Relaxed structures: Fm-3m SrCl2(110) on F-43m AlP(110)

2 cells of SrCl2(110) on 3 of AlP(110), with [001] along [1-1-2]; the film is strained by −3.9% and −3.9% in the plane and +4.0% along its normal. The learned potential PET-MAD placed the film on the substrate, for up to three pairs of terminations. DFT then relaxed up to 6 Å on each side of the interface, with the rest of the substrate held and the rest of the film rigid, and the same atoms of each slab alone.

The interface (30 Al, 32 Cl, 30 P and 16 Sr atoms), relaxed in r2SCAN+rVV10:
108
Lattice="3.8633 5.4636 0 -7.7267 5.4636 0 0 0 51.84" pbc="T T F"
P -0.005 1.223 6.673
P -3.868 6.686 6.673
P -0.005 6.686 6.673
Al -1.936 2.326 7.281
Al -5.799 7.79 7.281
Al -1.936 7.79 7.281
Al -0.001 0.003 8.695
Al -3.864 5.466 8.695
Al -0.001 5.466 8.695
P -5.797 4.099 8.79
P -1.934 4.099 8.79
P 1.93 4.099 8.79
P 0 1.342 10.688
Al -1.93 2.717 10.727
P -3.863 6.806 10.688
P 0 6.806 10.688
Al -5.794 8.181 10.727
Al -1.93 8.181 10.727
Al 0 0 12.635
P -5.795 4.098 12.635
P -1.932 4.098 12.635
P 1.932 4.098 12.635
Al -3.863 5.464 12.635
Al 0 5.464 12.635
P 0 1.366 14.567
Al -1.932 2.732 14.567
Al 1.932 2.732 14.567
P -3.863 6.83 14.567
P 0 6.83 14.567
Al -1.932 8.195 14.567
Al 0 0 16.498
P -5.795 4.098 16.498
P -1.932 4.098 16.498
P 1.932 4.098 16.498
Al -3.863 5.464 16.498
Al 0 5.464 16.498
P 0 1.366 18.43
Al -1.932 2.732 18.43
Al 1.932 2.732 18.43
P -3.863 6.83 18.43
P 0 6.83 18.43
Al -1.932 8.195 18.43
Al -3.856 10.908 20.324
P -1.932 4.088 20.358
P 1.929 4.085 20.378
Al -3.853 5.465 20.365
Al -0.005 5.468 20.382
P -1.915 9.543 20.384
P -0.011 1.405 22.234
Al -1.973 2.735 22.309
P -3.837 6.857 22.294
P 0.002 6.792 22.36
Al -5.774 8.201 22.353
Al -1.897 8.209 22.371
Al -3.904 10.498 23.627
Al -3.829 5.333 24.069
Al 0.061 5.243 24.172
P -1.926 3.999 24.251
P -1.933 9.537 24.34
P 1.986 3.909 24.393
Cl 0.099 6.197 26.227
Cl -3.779 6.248 26.277
Sr -2.848 3.328 27.026
Sr -6.574 5.74 27.015
Cl -0.111 2.742 27.39
Cl -1.675 8.79 27.769
Cl -4.101 10.091 29.523
Cl -2.115 4.509 29.632
Cl -5.633 6.949 29.637
Sr 0.819 4.235 29.713
Cl 0.257 7.039 29.717
Sr -2.794 7.272 29.792
Sr -2.899 3.003 32.255
Cl 0.021 3.037 32.255
Sr -6.763 5.734 32.255
Cl 1.906 5.701 32.255
Cl -3.842 5.769 32.255
Cl -1.957 8.433 32.255
Cl -1.957 4.335 34.815
Sr 0.964 4.369 34.815
Cl -5.821 7.067 34.815
Sr -2.899 7.1 34.815
Cl 0.021 7.135 34.815
Cl -3.842 9.867 34.815
Sr -2.899 3.003 37.375
Cl 0.021 3.037 37.375
Sr -6.763 5.734 37.375
Cl 1.906 5.701 37.375
Cl -3.842 5.769 37.375
Cl -1.957 8.433 37.375
Cl -1.957 4.335 39.935
Sr 0.964 4.369 39.935
Cl -5.821 7.067 39.935
Sr -2.899 7.1 39.935
Cl 0.021 7.135 39.935
Cl -3.842 9.867 39.935
Cl 1.917 5.72 42.449
Cl -1.947 8.451 42.449
Cl 0.011 3.026 42.453
Cl -3.852 5.758 42.453
Sr -2.899 3.006 42.604
Sr -6.762 5.738 42.604
Sr 0.963 4.375 44.809
Sr -2.9 7.106 44.809
Cl -1.938 4.368 45.136
Cl -5.801 7.1 45.136
Cl 0.001 7.112 45.133
Cl -3.862 9.844 45.133

The strained slab of Fm-3m SrCl2(110) alone (32 Cl and 16 Sr atoms), relaxed in r2SCAN+rVV10:
48
Lattice="3.8633 5.4636 0 -7.7267 5.4636 0 0 0 32" pbc="T T F"
Cl 0.036 3.039 6.967
Cl -3.829 5.768 6.96
Cl 1.959 5.757 6.958
Cl -1.905 8.488 6.962
Sr -2.867 3.031 7.286
Sr -6.731 5.764 7.285
Sr 0.996 4.393 9.494
Sr -2.866 7.129 9.489
Cl -1.915 4.379 9.646
Cl -5.775 7.108 9.646
Cl 0.044 7.145 9.643
Cl -3.822 9.879 9.642
Sr -2.866 3.026 12.16
Cl 0.055 3.061 12.161
Cl 1.939 5.725 12.161
Sr -6.729 5.758 12.16
Cl -3.808 5.793 12.161
Cl -1.924 8.457 12.161
Cl -1.924 4.359 14.72
Sr 0.997 4.392 14.72
Cl -5.787 7.091 14.72
Sr -2.866 7.124 14.72
Cl 0.055 7.159 14.721
Cl -3.808 9.89 14.721
Sr -2.866 3.026 17.28
Cl 0.055 3.061 17.28
Cl 1.939 5.725 17.28
Sr -6.729 5.758 17.28
Cl -3.808 5.793 17.28
Cl -1.924 8.457 17.28
Cl -1.924 4.359 19.84
Sr 0.997 4.392 19.84
Cl -5.787 7.091 19.84
Sr -2.866 7.124 19.84
Cl 0.055 7.159 19.84
Cl -3.808 9.89 19.84
Cl 0.045 3.05 22.358
Cl 1.95 5.743 22.355
Cl -3.818 5.781 22.358
Cl -1.913 8.475 22.355
Sr -2.866 3.03 22.51
Sr -6.729 5.762 22.51
Sr 0.997 4.398 24.714
Sr -2.867 7.13 24.714
Cl -1.904 4.392 25.041
Cl -5.767 7.124 25.041
Cl 0.035 7.136 25.038
Cl -3.829 9.868 25.038
